Relaxed structures: Pnma LaInO3(110) on P3121 GeO2(10-10)

1 cell of LaInO3(110) on 2 of GeO2(10-10), with [001] along [0001]; the film is strained by −1.3% and −2.9% in the plane and +1.9% along its normal. The learned potential PET-MAD placed the film on the substrate, for up to three pairs of terminations. DFT then relaxed up to 6 Å on each side of the interface, with the rest of the substrate held and the rest of the film rigid, and the same atoms of each slab alone.

The strained slab of Pnma LaInO3(110) alone (16 In, 16 La and 48 O atoms), relaxed in r2SCAN+rVV10:
80
Lattice="0 5.6507 0 -9.855 0 0 0 0 33.6" pbc="T T F"
O -5.341 3.368 6.946
La -5.61 1.222 7.299
O -3.487 0.39 7.414
O -7.719 5.585 7.497
In -4.003 4.165 8.225
In -8.879 1.294 8.371
O -0.352 2.737 8.742
La -2.251 1.219 9.245
O -7.102 2.021 9.237
O -4.247 2.394 9.54
O -5.362 5.22 9.514
La -7.447 4.275 9.564
O -2.489 4.553 9.668
O -9.585 0.067 9.952
In -0.718 3.937 10.611
In -5.702 1.29 10.708
O -1.762 2.248 11.387
O -8.782 3.354 11.568
La -3.852 3.949 11.643
O -7.107 0.108 11.844
O -5.941 2.918 12.022
O -4.211 0.58 12.095
La -9.216 1.094 12.176
O -1.393 5.084 12.41
In -2.461 1.194 13.113
In -7.388 4.021 13.112
O -3.504 2.938 13.788
La -5.576 1.279 14.072
O -0.682 1.832 14.117
O -8.784 5.129 14.304
O -7.679 2.312 14.379
La -1.042 4.118 14.606
O -5.912 4.649 14.555
O -3.099 0.117 14.891
In -9.078 1.194 15.566
In -4.149 4.02 15.565
O -5.2 2.272 16.24
La -7.256 3.92 16.525
O -2.385 3.392 16.575
O -0.621 0.081 16.755
O -9.369 2.912 16.828
O -7.618 0.557 17.016
La -2.725 1.111 17.061
O -4.791 5.103 17.343
In -5.838 1.194 18.021
In -0.91 4.021 18.02
O -6.882 2.938 18.696
La -8.954 1.279 18.98
O -4.06 1.832 19.025
O -2.306 5.129 19.212
O -1.202 2.312 19.287
La -4.419 4.118 19.514
O -9.29 4.649 19.463
O -6.476 0.117 19.799
In -2.601 1.194 20.475
In -7.526 4.02 20.473
O -8.6 2.253 21.17
La -0.764 3.909 21.4
O -5.774 3.398 21.479
O -4.056 0.092 21.554
O -2.873 2.933 21.744
O -1.206 0.527 22.012
La -6.141 1.117 21.961
O -8.222 5.067 22.206
In -4.289 4.109 22.866
In -9.271 1.11 22.968
O -0.397 2.901 23.626
O -7.498 1.724 23.92
La -2.521 1.457 24.033
O -4.62 2.39 24.07
O -5.744 5.2 24.057
O -2.898 4.854 24.335
La -7.76 4.035 24.358
O -9.654 5.587 24.848
In -1.118 4.134 25.206
In -5.983 1.338 25.365
O -2.258 2.772 26.09
O -6.515 3.217 26.169
La -4.387 4.047 26.242
O -4.635 0.554 26.64

The interface (30 Ge, 16 In, 16 La and 108 O atoms), relaxed in r2SCAN+rVV10:
170
Lattice="0 5.6507 0 -9.855 0 0 0 0 53.76" pbc="T T F"
O -5.859 3.271 6.838
O -0.931 3.271 6.838
O -6.404 0.461 6.876
O -1.477 0.461 6.876
Ge -5.705 1.807 7.773
Ge -0.778 1.807 7.773
Ge -6.487 4.598 7.771
Ge -1.559 4.598 7.771
O -8.982 1.37 8.124
O -4.054 1.37 8.124
O -8.132 4.316 8.254
O -3.205 4.316 8.254
Ge -8.937 5.572 9.139
Ge -4.01 5.572 9.139
O -6.392 2.228 9.317
O -1.465 2.228 9.317
O -5.631 4.963 9.299
O -0.703 4.963 9.299
O -8.24 0.395 10.647
O -3.313 0.395 10.647
Ge -7.198 1.8 10.795
Ge -2.271 1.8 10.795
O -8.146 3.216 11.144
O -3.218 3.216 11.144
O -6.095 1.395 12.098
O -1.168 1.395 12.098
O -5.486 4.255 12.45
O -0.559 4.255 12.45
Ge -8.755 3.767 12.684
Ge -3.827 3.767 12.684
Ge -6.291 0 13.141
Ge -1.364 0 13.141
O -7.95 5.162 13.375
O -3.022 5.162 13.375
O -8.559 2.372 13.727
O -3.632 2.372 13.727
O -5.665 0.488 14.695
O -0.737 0.488 14.695
Ge -9.591 1.884 15.046
Ge -4.664 1.884 15.046
O -5.665 3.279 15.398
O -0.737 3.279 15.398
O -8.559 1.395 16.366
O -3.632 1.395 16.366
O -7.95 4.255 16.718
O -3.022 4.255 16.718
Ge -6.291 3.767 16.952
Ge -1.364 3.767 16.952
Ge -8.755 0 17.408
Ge -3.827 0 17.408
O -5.486 5.162 17.643
O -0.559 5.162 17.643
O -6.095 2.372 17.994
O -1.168 2.372 17.994
O -8.129 0.488 18.962
O -3.201 0.488 18.962
Ge -7.128 1.884 19.314
Ge -2.2 1.884 19.314
O -8.129 3.279 19.666
O -3.201 3.279 19.666
O -6.095 1.395 20.633
O -1.168 1.395 20.633
O -5.486 4.255 20.985
O -0.559 4.255 20.985
Ge -8.755 3.767 21.219
Ge -3.827 3.767 21.219
Ge -6.283 5.649 21.642
Ge -1.359 0.008 21.679
O -7.934 5.162 21.895
O -3.015 5.153 21.911
O -3.567 2.333 22.173
O -8.688 2.459 22.431
O -5.606 0.558 23.135
O -0.759 0.463 23.245
Ge -4.594 1.931 23.516
O -5.513 3.41 23.745
Ge -9.638 1.819 23.78
O -0.778 3.123 24.413
O -3.486 1.697 24.847
O -8.664 1.015 25.048
O -7.775 3.947 25.035
Ge -6.007 4.256 25.184
O -3.112 4.626 25.509
O -5.595 0.261 25.582
Ge -1.691 3.616 25.864
Ge -8.829 5.061 25.921
Ge -3.833 0.485 26.071
O -0.655 5 26.375
O -5.451 3.432 26.621
O -2.083 2.333 26.961
La -7.225 1.92 27.146
O -7.838 5.339 27.341
O -9.13 2.942 27.522
O -4.239 0.602 27.757
In -0.742 1.876 28.518
In -5.314 4.508 28.49
O -6.57 2.932 29.175
La -8.645 4.453 29.517
O -3.768 3.847 29.627
O -8.943 1.12 29.801
O -1.88 0.757 29.852
La -4.023 1.634 30.044
O -0.796 3.405 29.969
O -6.125 0.049 30.061
In -7.204 1.716 30.901
In -2.255 4.568 30.886
O -8.172 3.457 31.646
La -0.471 1.809 31.887
O -5.447 2.32 31.939
O -3.682 0.004 32.104
O -2.588 2.844 32.208
La -5.772 4.609 32.399
O -0.804 5.173 32.385
O -7.806 0.594 32.649
In -3.963 1.709 33.376
In -8.892 4.536 33.377
O -0.08 2.791 34.052
La -2.152 4.45 34.336
O -7.113 3.898 34.381
O -5.359 0.601 34.568
O -4.255 3.418 34.643
O -2.488 1.08 34.819
La -7.472 1.611 34.87
O -9.529 5.612 35.155
In -0.725 1.709 35.829
In -5.654 4.535 35.831
O -1.776 3.458 36.504
La -3.831 1.809 36.789
O -8.816 2.337 36.839
O -7.052 5.649 37.019
O -5.944 2.818 37.092
La -9.156 4.618 37.325
O -4.194 5.172 37.28
O -1.367 0.627 37.607
In -7.341 1.709 38.284
In -2.414 4.536 38.285
O -3.457 2.791 38.96
La -5.529 4.45 39.245
O -0.635 3.898 39.289
O -8.737 0.601 39.476
O -7.633 3.418 39.551
O -5.866 1.08 39.727
La -0.995 1.611 39.778
O -3.052 5.612 40.063
In -4.102 1.709 40.737
In -9.032 4.535 40.739
O -5.147 3.457 41.369
La -7.249 1.791 41.65
O -2.32 2.335 41.74
O -0.556 0.034 41.917
O -9.345 2.833 42.023
La -2.653 4.621 42.194
O -7.551 5.164 42.153
O -4.779 0.619 42.495
In -5.782 4.506 43.12
In -0.875 1.728 43.274
O -6.801 2.759 43.78
O -2.364 0.571 44.222
O -4.065 3.791 44.178
La -8.871 4.494 44.151
O -1.192 3.566 44.375
O -9.233 1.068 44.645
La -4.467 1.517 44.7
O -6.461 5.631 44.941
In -7.578 1.857 45.549
In -2.546 4.553 45.48
O -8.175 3.745 46.27
O -5.784 2.218 46.627
O -3.914 5.277 46.716
La -6.044 4.462 46.911

The strained slab of Pnma LaInO3(110) alone (16 In, 16 La and 48 O atoms), relaxed in r2SCAN+rVV10:
80
Lattice="0 5.6507 0 -9.855 0 0 0 0 33.6" pbc="T T F"
La -7.029 1.593 6.997
O -9.175 2.425 7.078
O -7.237 4.979 7.22
O -4.848 0.887 7.583
In -5.439 4.648 8.298
In -0.644 1.716 8.362
O -6.556 2.799 8.926
O -3.779 3.864 9.195
La -8.559 4.333 9.174
O -1.973 0.715 9.482
O -8.929 0.965 9.61
O -0.805 3.375 9.623
La -4.151 1.641 9.697
O -6.22 5.573 10.056
In -2.295 4.528 10.575
In -7.238 1.661 10.731
O -8.251 3.414 11.362
La -0.525 1.778 11.666
O -5.47 2.316 11.694
O -3.678 5.636 11.827
O -2.615 2.843 11.937
O -0.846 5.144 12.1
La -5.772 4.59 12.196
O -7.886 0.6 12.466
In -3.997 1.685 13.114
In -8.925 4.512 13.115
O -0.114 2.768 13.79
O -7.146 3.874 14.12
La -2.186 4.426 14.075
O -5.393 0.577 14.306
O -4.289 3.394 14.381
O -2.522 1.057 14.557
La -7.506 1.588 14.608
O -9.563 5.589 14.893
In -0.758 1.685 15.567
In -5.688 4.511 15.569
O -1.81 3.434 16.242
La -3.865 1.786 16.527
O -8.849 2.313 16.578
O -5.978 2.794 16.83
O -7.085 5.625 16.758
O -4.227 5.149 17.018
La -9.189 4.595 17.063
O -1.401 0.603 17.345
In -7.375 1.685 18.022
In -2.448 4.512 18.023
O -3.491 2.768 18.698
O -0.669 3.874 19.028
La -5.563 4.426 18.983
O -8.771 0.577 19.215
O -7.666 3.394 19.289
O -5.899 1.057 19.465
La -1.028 1.588 19.516
O -3.085 5.589 19.801
In -4.136 1.685 20.475
In -9.065 4.511 20.477
O -5.181 3.434 21.107
La -7.282 1.768 21.388
O -2.354 2.311 21.478
O -0.589 0.01 21.655
O -9.378 2.809 21.761
La -2.686 4.597 21.932
O -7.585 5.14 21.891
O -4.813 0.595 22.233
In -5.816 4.483 22.858
In -0.908 1.704 23.012
O -6.835 2.735 23.518
O -4.098 3.767 23.916
La -8.905 4.47 23.89
O -2.397 0.547 23.96
O -1.225 3.542 24.113
O -9.266 1.045 24.383
La -4.5 1.493 24.438
O -6.495 5.608 24.679
In -2.58 4.53 25.218
In -7.612 1.834 25.287
O -8.209 3.722 26.009
O -5.818 2.194 26.365
O -3.948 5.253 26.454
La -6.078 4.439 26.649

The interface (30 Ge, 16 In, 16 La and 108 O atoms), relaxed in r2SCAN+rVV10:
170
Lattice="0 5.6507 0 -9.855 0 0 0 0 56" pbc="T T F"
O -8.572 1.756 7.579
O -3.645 1.756 7.579
O -7.975 4.441 7.984
O -3.048 4.441 7.984
Ge -8.735 0.377 8.46
Ge -3.807 0.377 8.46
Ge -6.495 4.082 8.721
Ge -1.567 4.082 8.721
O -5.455 5.41 8.834
O -0.527 5.41 8.834
O -6.064 2.586 9.413
O -1.136 2.586 9.413
O -8.028 0.457 10.137
O -3.101 0.457 10.137
Ge -7.145 1.862 10.631
Ge -2.217 1.862 10.631
O -8.128 3.269 10.996
O -3.201 3.269 10.996
O -6.102 1.383 11.941
O -1.175 1.383 11.941
O -5.481 4.265 12.298
O -0.553 4.265 12.298
Ge -8.756 3.767 12.547
Ge -3.828 3.767 12.547
Ge -6.291 0 12.997
Ge -1.364 0 12.997
O -7.95 5.162 13.231
O -3.022 5.162 13.231
O -8.559 2.372 13.583
O -3.632 2.372 13.583
O -5.665 0.488 14.55
O -0.737 0.488 14.55
Ge -9.591 1.884 14.902
Ge -4.664 1.884 14.902
O -5.665 3.279 15.254
O -0.737 3.279 15.254
O -8.559 1.395 16.221
O -3.632 1.395 16.221
O -7.95 4.255 16.573
O -3.022 4.255 16.573
Ge -6.291 3.767 16.807
Ge -1.364 3.767 16.807
Ge -8.755 0 17.264
Ge -3.827 0 17.264
O -5.486 5.162 17.498
O -0.559 5.162 17.498
O -6.095 2.372 17.85
O -1.168 2.372 17.85
O -8.129 0.488 18.817
O -3.201 0.488 18.817
Ge -7.128 1.884 19.169
Ge -2.2 1.884 19.169
O -8.129 3.279 19.521
O -3.201 3.279 19.521
O -6.095 1.395 20.489
O -1.168 1.395 20.489
O -5.486 4.255 20.84
O -0.559 4.255 20.84
Ge -8.755 3.767 21.075
Ge -3.827 3.767 21.075
Ge -6.291 0 21.531
Ge -1.364 0 21.531
O -7.95 5.162 21.765
O -3.022 5.162 21.765
O -8.559 2.372 22.117
O -3.632 2.372 22.117
O -5.666 0.49 23.082
O -0.759 0.507 23.084
Ge -9.614 1.901 23.419
Ge -4.596 1.821 23.46
O -5.465 3.257 23.919
O -0.713 3.3 23.88
O -3.51 1.253 24.704
O -8.54 1.4 24.682
O -7.758 4.284 25.068
Ge -6.155 3.704 25.459
Ge -1.197 3.661 25.523
O -2.841 4.223 25.573
Ge -8.565 0.029 25.729
Ge -3.739 0.035 25.933
O -5.358 5.114 26.124
O -1.089 2.105 26.335
O -0.236 4.934 26.261
O -6.207 2.259 26.424
O -7.963 0.579 27.252
O -3.351 0.759 27.495
Ge -1.871 1.658 27.848
Ge -7.068 2.139 28.001
O -6.504 3.81 28.49
O -8.699 2.623 28.69
O -1.001 0.496 28.889
O -1.873 3.069 28.883
La -8.635 4.944 29.105
O -6.46 1.043 29.292
In -5.484 4.914 29.928
In -0.359 2.149 30.159
O -4.286 3.459 30.762
La -2.34 4.855 30.818
O -7.176 4.401 31.09
O -0.169 3.999 31.187
O -8.838 1.123 31.332
O -1.839 1.448 31.542
La -6.711 2.112 31.504
O -4.68 0.483 31.593
In -3.618 2.186 32.395
In -8.597 5.016 32.506
O -2.558 3.939 33.093
La -0.538 2.248 33.456
O -5.385 2.788 33.459
O -7.127 0.451 33.652
O -8.282 3.28 33.718
La -5.026 5.092 33.897
O -0.159 5.642 33.958
O -3.021 1.082 34.213
In -6.873 2.167 34.903
In -1.945 4.993 34.904
O -0.901 3.249 35.58
O -3.724 4.355 35.909
La -8.684 4.908 35.864
O -5.477 1.058 36.096
O -6.581 3.875 36.17
O -8.348 1.538 36.346
La -3.364 2.069 36.397
O -1.307 0.419 36.682
In -0.257 2.167 37.356
In -5.182 4.993 37.358
O -9.06 3.916 38.032
La -7.005 2.267 38.316
O -2.021 2.795 38.367
O -3.785 0.456 38.547
O -4.892 3.276 38.619
O -6.643 5.63 38.807
La -1.681 5.076 38.852
O -9.47 1.084 39.134
In -3.496 2.167 39.811
In -8.422 4.993 39.812
O -7.379 3.249 40.488
O -0.346 4.355 40.817
La -5.307 4.908 40.772
O -2.1 1.058 41.004
O -3.204 3.875 41.078
O -4.971 1.538 41.254
La -9.842 2.069 41.305
O -7.785 0.419 41.59
In -6.734 2.167 42.264
In -1.805 4.993 42.266
O -5.661 3.934 42.961
La -3.641 2.279 43.192
O -0.35 0.444 43.345
O -8.487 2.789 43.27
O -1.533 3.254 43.535
O -3.199 0.009 43.803
La -8.12 5.07 43.752
O -6.038 1.12 43.997
In -0.117 2.077 44.657
In -4.99 5.077 44.76
O -4.009 3.285 45.417
O -6.763 4.463 45.712
O -8.517 0.987 45.848
La -1.885 4.729 45.825
O -9.641 3.797 45.861
O -1.508 1.333 46.127
La -6.5 2.152 46.149
O -4.607 0.6 46.639
In -3.288 2.053 46.997
In -8.278 4.849 47.156
O -2.148 3.414 47.881
La -0.019 2.14 48.034
O -7.746 2.97 47.96
O -9.626 5.633 48.431
